Relaxed surfaces of La3NaO5 (R-3m)

Miller indices refer to the conventional cell with roughly a = 3.9 Å, c = 63.0 Å. A slab's termination, or an adsorbate's site, needn't be the most stable one. Unless it was free, the lattice is the bulk crystal's, which may come from another functional.

A (1 0 -1 10) slab (24 La, 8 Na and 40 O atoms), relaxed in r2SCAN:
72
Lattice="3.9324 0 0 0 24.3445 0 0 0 26.8257" pbc="T T F"
O 0 9.034 7.916
O 1.966 16.103 8.028
Na 0 3.843 8.114
O 0 23.116 8.2
La 1.966 10.144 8.531
La 0 17.182 8.672
O 1.966 5.154 8.775
La 1.966 24.214 8.853
La 0 6.957 9.043
O 0 12.204 8.96
La 1.966 13.979 9.121
O 1.966 19.229 9.166
O 0 1.843 9.336
La 0 21.004 9.307
O 1.966 8.038 9.709
O 0 15.094 9.802
Na 1.966 3.021 9.863
O 1.966 22.124 9.988
O 1.966 10.657 10.788
O 0 17.629 10.978
Na 1.966 5.475 11.083
O 1.966 0.319 11.172
La 0 11.822 11.454
O 0 6.679 11.641
O 1.966 13.707 11.611
La 1.966 18.795 11.636
La 0 1.446 11.835
O 0 20.692 11.788
La 1.966 8.566 12.018
La 0 15.512 12.097
O 1.966 3.376 12.201
La 1.966 22.507 12.276
O 0 9.682 12.672
Na 0 4.564 12.785
O 1.966 16.579 12.875
O 0 23.559 13.045
O 0 12.426 13.781
Na 0 7.077 14.041
O 1.966 19.406 13.951
O 0 1.959 14.153
O 1.966 8.264 14.625
La 1.966 13.477 14.55
La 0 20.473 14.728
La 1.966 3.074 14.808
La 0 10.194 14.991
O 0 15.293 15.038
O 0 4.961 15.184
La 1.966 17.19 15.189
O 1.966 22.278 15.215
La 0 24.162 15.372
Na 1.966 6.165 15.743
O 1.966 11.321 15.654
O 0 18.355 15.847
O 1.966 0.983 16.038
O 1.966 13.861 16.837
Na 1.966 8.619 16.962
O 0 20.891 17.024
O 1.966 3.603 17.117
O 0 9.797 17.49
La 0 14.981 17.519
O 1.966 16.755 17.66
La 1.966 22.006 17.704
La 0 4.683 17.783
O 0 23.78 17.866
La 1.966 11.771 17.973
O 1.966 6.487 18.05
La 0 18.803 18.154
La 1.966 1.496 18.294
O 0 12.869 18.626
Na 0 7.797 18.711
O 1.966 19.882 18.797
O 0 2.607 18.91

A (0001) slab (6 La, 2 Na and 10 O atoms), relaxed in r2SCAN:
18
Lattice="3.9324 0 0 -1.9662 3.4056 0 0 0 35.5786" pbc="T T F"
Na 0 0 7.831
O 0 2.27 8.6
La 1.966 1.135 10.106
O 0 0 10.762
O 1.966 1.135 12.558
La 0 0 13.217
O 0 2.27 14.725
La 1.966 1.135 16.233
O 0 0 16.894
O 1.966 1.135 18.685
La 0 0 19.345
O 0 2.27 20.853
La 1.966 1.135 22.362
O 0 0 23.021
O 1.966 1.135 24.816
La 0 0 25.473
O 0 2.27 26.979
Na 1.966 1.135 27.748

A (1 1 -2 12) slab (36 La, 12 Na and 60 O atoms), relaxed in r2SCAN with the first 40 atoms held:
108
Lattice="6.8111 0 0 2.2704 22.9269 0 0 0 26.9776" pbc="T T F"
O 2.27 10.605 11.514
La 6.811 22.054 11.509
La 1.135 5.588 11.775
O 5.676 17.038 11.77
O 6.811 0.548 12.027
O 3.406 6.206 12
La 4.541 12.022 12.031
Na 2.27 1.271 12.291
O 6.811 12.643 12.258
La 7.946 18.456 12.288
O 3.406 19.075 12.514
O 1.135 7.893 12.617
Na 6.811 2.771 12.839
La 3.406 8.512 12.843
O 4.541 14.325 12.872
O 2.27 3.494 13.103
La 6.811 14.946 13.099
O 7.946 20.763 13.13
O 5.676 9.93 13.361
La 3.406 21.38 13.356
La 4.541 4.914 13.622
O 2.27 16.364 13.617
O 6.811 5.531 13.847
La 1.135 11.348 13.878
O 5.676 22.8 13.874
Na 5.676 0.596 14.138
O 3.406 11.969 14.105
La 4.541 17.781 14.135
O 6.811 18.401 14.361
O 4.541 7.218 14.464
Na 3.406 2.096 14.686
La 6.811 7.838 14.69
O 7.946 13.651 14.719
La 3.406 14.272 14.946
O 5.676 2.819 14.95
O 4.541 20.088 14.977
O 2.27 9.256 15.208
La 6.811 20.705 15.203
La 1.135 4.239 15.469
O 5.676 15.689 15.464
La 1.479 6.86 8.239
O 3.583 7.458 8.228
O 2.832 11.836 8.333
O 0.36 1.729 8.563
Na 2.326 2.752 8.56
La 4.606 13.305 8.565
O 6.864 14.068 8.604
Na 5.036 1.002 8.747
La 8.213 19.834 8.753
O 3.485 20.465 8.802
O 1.318 8.968 8.981
La 3.467 9.815 9.121
O 4.632 15.695 9.208
O 7.947 21.941 9.422
O 2.277 4.92 9.473
La 6.801 16.148 9.478
Na 6.812 3.544 9.65
La 3.358 22.861 9.749
O 5.549 11.373 9.804
La 4.547 6.242 10.036
O 6.84 6.775 10.01
O 2.157 17.974 10.02
O 3.213 1.203 10.145
La 8.003 12.659 10.069
O 3.413 13.458 10.498
La 4.473 19.171 10.485
O 6.766 19.69 10.557
O 4.6 8.503 10.8
La 6.862 9.202 10.923
Na 3.604 3.269 11.039
O 7.94 15.053 11.016
La 3.449 15.664 11.255
O 4.566 21.4 11.328
O 5.651 4.34 11.356
O 3.38 4.893 15.649
O 2.296 21.953 15.622
La 4.498 10.63 15.723
Na 2.072 0.097 15.938
O 6.818 11.241 15.962
La 7.896 17.092 16.054
O 3.346 17.791 16.178
O 1.181 6.604 16.421
La 3.473 7.123 16.492
O 4.533 12.835 16.479
O 2.463 2.164 16.833
La 6.755 13.635 16.909
La 3.399 20.052 16.941
O 5.789 8.32 16.958
O 7.917 19.519 16.968
La 4.588 3.433 17.229
O 2.397 14.921 17.173
Na 7.946 22.75 17.328
La 1.145 10.145 17.5
O 5.669 21.374 17.505
O 6.81 4.353 17.556
O 3.315 10.599 17.769
La 4.479 16.479 17.857
O 6.628 17.326 17.997
Na 0.64 2.365 18.231
O 4.461 5.829 18.176
La 6.544 6.459 18.224
Na 3.35 0.614 18.418
O 5.316 1.638 18.415
O 7.893 12.225 18.373
La 3.34 12.989 18.412
O 5.115 14.457 18.644
O 4.364 18.836 18.749
La 6.467 19.434 18.739

A (11-26) slab (36 La, 12 Na and 60 O atoms), relaxed in r2SCAN with the first 40 atoms held:
108
Lattice="6.8111 0 0 2.2704 21.8918 0 0 0 27.536" pbc="T T F"
La 2.27 2.381 11.688
O 4.541 3.03 11.807
O 7.946 14.27 11.861
La 3.406 14.919 11.979
O 2.27 4.797 12.13
La 4.541 5.444 12.248
O 5.676 16.404 12.25
O 6.811 6.931 12.519
La 7.946 17.888 12.521
O 3.406 18.539 12.64
Na 2.27 7.688 12.657
Na 6.811 9.259 12.944
O 7.946 20.3 12.962
O 2.27 10.016 13.083
La 3.406 20.951 13.08
O 3.406 0.543 13.352
La 4.541 11.504 13.354
O 6.811 12.15 13.472
La 5.676 2.028 13.623
O 1.135 2.677 13.741
O 4.541 13.917 13.795
La 6.811 14.566 13.913
O 5.676 4.444 14.064
La 1.135 5.09 14.182
O 2.27 16.051 14.184
O 3.406 6.578 14.453
La 4.541 17.535 14.456
Na 5.676 7.335 14.592
O 6.811 18.186 14.574
Na 3.406 8.906 14.879
O 4.541 19.947 14.896
O 5.676 9.663 15.017
La 6.811 20.597 15.015
O 6.811 0.19 15.286
La 7.946 11.15 15.288
O 3.406 11.797 15.406
La 2.27 1.675 15.557
O 4.541 2.324 15.675
O 7.946 13.564 15.729
La 3.406 14.213 15.848
La 2.624 3.199 7.945
O 4.757 3.787 7.906
Na 1.373 11.936 7.993
O 2.499 5.413 8.253
La 4.718 6.147 8.578
Na 1.778 8.646 8.713
O 3.448 19.351 8.759
O 6.721 7.383 8.928
O 6.185 17.105 8.873
La 7.984 18.558 8.895
O 8.026 21.062 9.132
O 2.678 10.73 9.212
La 3.39 21.522 9.271
O 6.88 12.828 9.419
O 3.345 1.573 9.504
O 1.125 3.326 9.682
La 4.606 12.12 9.704
La 5.638 2.675 9.813
O 4.553 14.417 10.025
La 6.703 15.229 10.041
La 1.172 5.782 10.202
O 5.691 5.022 10.251
O 2.128 16.992 10.413
O 3.521 7.221 10.516
La 4.546 18.185 10.46
Na 5.783 8.274 10.709
O 6.783 19.046 10.777
Na 3.405 9.518 10.995
O 4.515 20.723 10.994
La 6.838 21.322 11.148
O 5.612 10.523 11.25
O 6.837 0.919 11.384
La 7.925 11.875 11.389
O 3.357 12.483 11.59
O 2.319 4.111 15.946
La 4.562 4.719 16.147
O 5.65 15.675 16.152
O 6.875 6.071 16.286
La 7.919 17.164 16.388
Na 2.271 7.076 16.541
O 3.432 17.762 16.542
Na 6.704 8.32 16.827
O 7.974 19.44 16.759
O 2.155 9.373 17.02
La 3.4 20.301 17.076
O 5.818 21.494 17.123
La 4.504 10.812 17.334
O 6.796 11.572 17.285
La 5.784 1.365 17.495
O 1.123 2.177 17.511
La 6.849 13.919 17.723
La 1.069 4.474 17.832
O 4.551 13.268 17.854
O 2.331 15.021 18.032
O 5.607 3.766 18.117
O 2.998 5.864 18.324
La 4.556 16.963 18.265
O 6.731 17.424 18.404
O 5.766 9.211 18.608
La 6.774 19.927 18.641
O 8.572 21.381 18.663
Na 3.898 7.948 18.823
O 4.499 19.134 18.777
La 7.769 10.447 18.958
O 3.177 11.181 19.283
Na 4.303 4.658 19.543
O 7.73 12.807 19.63
La 3.052 13.395 19.591

A (11-29) slab (36 La, 12 Na and 60 O atoms), relaxed in r2SCAN with the first 42 atoms held:
108
Lattice="6.8111 0 0 -1.1352 22.3289 0 0 0 26.7414" pbc="T T F"
La 0 12.203 11.214
Na 5.676 4.94 11.263
O 5.676 20.091 11.336
O 2.27 13.659 11.613
Na 3.406 6.481 11.685
La 1.135 21.547 11.735
O 5.676 7.223 11.889
O 3.406 22.183 11.909
La 4.541 15.114 12.011
O 0 15.752 12.186
La 1.135 8.681 12.288
O 2.27 1.587 12.383
O 3.406 9.315 12.462
La 4.541 2.221 12.557
O 4.541 17.479 12.659
La 0 18.117 12.834
O 1.135 11.047 12.936
O 0 3.679 12.956
La 3.406 11.684 13.11
Na 2.27 4.421 13.16
O 2.27 19.572 13.232
O 5.676 13.139 13.509
Na 0 5.961 13.582
La 4.541 21.028 13.631
O 2.27 6.704 13.785
O 0 21.664 13.805
La 1.135 14.595 13.908
O 3.406 15.232 14.082
La 4.541 8.162 14.184
O 5.676 1.067 14.28
O 0 8.796 14.358
La 1.135 1.701 14.453
O 1.135 16.96 14.555
La 3.406 17.597 14.73
O 4.541 10.528 14.832
O 3.406 3.159 14.853
La 0 11.164 15.007
Na 5.676 3.902 15.056
O 5.676 19.053 15.129
O 2.27 12.62 15.405
Na 3.406 5.442 15.478
La 1.135 20.508 15.527
Na 4.655 9.408 6.958
La 2.635 0.34 8.075
O 4.787 0.934 8.07
O 6.014 8.486 8.292
O 2.77 14.66 8.304
O 3.441 10.351 8.448
O 0.039 16.893 8.379
La 4.567 16.082 8.456
O 2.538 2.544 8.555
La 1.166 9.621 8.739
La 4.768 3.183 8.879
O 4.615 18.582 8.908
La -0.022 18.991 9.067
O 1.137 11.909 9.237
Na 2.119 5.492 9.286
La 3.295 12.655 9.283
O -0.039 4.507 9.404
O 2.231 20.971 9.478
Na -0.179 6.825 9.625
O 1.13 0.346 9.812
O 5.536 14.424 9.83
La 4.509 21.98 9.907
La 1.14 15.565 9.979
O 2.144 7.765 10.055
La 4.557 9.223 10.302
O 3.371 16.416 10.377
O 5.698 2.002 10.514
La 1.201 2.734 10.55
O -0.038 9.86 10.683
O 1.104 18.084 10.727
O 3.485 4.174 10.89
O 4.509 11.545 11.012
La 3.432 18.64 10.952
O 3.437 21.166 15.729
La 4.514 14.072 15.789
O 5.597 6.209 15.851
O 0.031 14.627 16.014
O 2.308 0.522 16.058
La 1.069 7.648 16.191
O 3.383 8.38 16.228
La 4.524 1.16 16.44
O 4.575 16.295 16.364
O 0.126 2.618 16.687
La 3.437 10.731 16.835
La -0.005 17.146 16.762
O 1.14 10.037 16.93
O 2.41 18.288 16.911
Na 2.449 3.558 17.116
O 2.309 5.876 17.337
O 5.716 11.741 17.264
Na 0.151 4.89 17.456
La 4.651 20.057 17.459
O -0.002 20.803 17.505
La 1.158 13.72 17.674
O 3.331 14.13 17.834
La 4.314 7.199 17.862
La 1.105 0.762 18.002
O -0.267 7.838 18.186
O 5.641 0.031 18.294
La 3.38 16.63 18.285
O 3.068 1.896 18.449
O 1.096 15.818 18.362
O 5.176 18.051 18.437
O 4.295 9.448 18.671
La -0.365 10.042 18.667
Na 4.426 0.974 19.783

A (1 1 -2 18) slab (36 La, 12 Na and 60 O atoms), relaxed in r2SCAN with the first 44 atoms held:
108
Lattice="6.8111 0 0 2.2704 24.5553 0 0 0 26.7639" pbc="T T F"
La 4.541 15.343 11.269
La 3.406 11.751 11.543
O 4.541 24.039 11.549
O 6.811 15.921 11.586
O 1.135 3.906 11.729
La 4.541 8.076 11.772
O 5.676 20.343 11.766
La 3.406 4.484 12.046
O 6.811 8.656 12.09
Na 7.946 21.018 12.136
La 4.541 0.809 12.275
O 5.676 13.074 12.268
O 4.541 17.497 12.449
O 6.811 1.386 12.591
O 5.676 5.808 12.771
La 6.811 18.073 12.764
O 4.541 10.226 12.95
Na 5.676 22.419 12.903
La 7.946 14.398 12.993
La 6.811 10.806 13.268
O 3.406 14.977 13.31
O 7.946 23.094 13.273
O 4.541 2.961 13.454
La 1.135 7.131 13.496
O 2.27 19.399 13.491
La 6.811 3.54 13.771
O 3.406 7.711 13.814
Na 4.541 20.074 13.861
O 2.27 12.13 13.992
La 3.406 24.42 14
O 7.946 16.552 14.173
O 3.406 0.441 14.315
O 2.27 4.863 14.496
La 3.406 17.128 14.489
Na 2.27 21.475 14.628
O 1.135 9.282 14.674
La 4.541 13.453 14.718
La 3.406 9.861 14.992
O 6.811 14.032 15.035
O 4.541 22.15 14.998
O 1.135 2.016 15.178
La 4.541 6.187 15.221
O 5.676 18.454 15.215
La 3.406 2.595 15.495
La 5.019 17.083 8.003
O 7.102 17.75 8.057
La 4.929 9.867 8.541
O 7.004 10.604 8.587
Na 8.441 22.835 8.729
O 6.398 22.1 8.815
La 4.91 2.736 8.973
O 5.967 15.108 9.029
O 4.804 19.117 8.977
O 6.998 3.381 9.099
La 6.942 19.965 9.299
O 5.897 7.94 9.513
O 4.723 11.868 9.583
Na 5.995 24.073 9.614
La 8.017 16.248 9.652
O 3.524 16.759 9.721
O 5.797 0.641 9.841
La 6.822 12.708 9.835
O 4.707 4.655 10.08
La 1.149 9.012 10.138
Na 4.588 21.802 10.15
O 2.376 21.193 10.228
O 3.456 9.52 10.277
La 6.846 5.466 10.386
La 1.108 1.739 10.631
O 3.425 2.227 10.657
O 2.102 13.948 10.768
O 8.02 18.372 10.774
La 3.485 19.068 10.925
O 2.071 6.687 11.221
O 1.149 11.141 11.22
Na 2.365 23.232 11.304
O 6.798 6.797 15.544
O 5.876 11.251 15.543
Na 7.851 19.26 15.46
La 6.732 23.425 15.839
O 5.844 3.989 15.996
O 9.008 24.121 15.99
O 4.521 15.711 16.107
La 6.838 16.199 16.132
La 7.911 12.472 16.378
O 4.49 8.418 16.487
O 7.841 21.3 16.536
La 6.797 8.926 16.626
Na 5.628 20.691 16.614
O 3.24 13.283 16.684
La 1.124 5.23 16.929
O 2.149 17.296 16.923
O 4.422 1.179 17.042
La 6.74 1.689 17.112
O 3.223 6.069 17.181
Na 4.222 18.42 17.15
O 2.049 9.998 17.251
La 3.274 22.528 17.465
O 1.979 2.83 17.735
O 7.76 14.557 17.665
La 3.036 15.202 17.791
O 5.413 23.376 17.787
O 3.819 20.393 17.949
Na 8.586 19.658 18.035
O 0.942 7.334 18.177
La 3.017 8.071 18.223
O 0.844 0.187 18.706
La 2.927 0.854 18.761
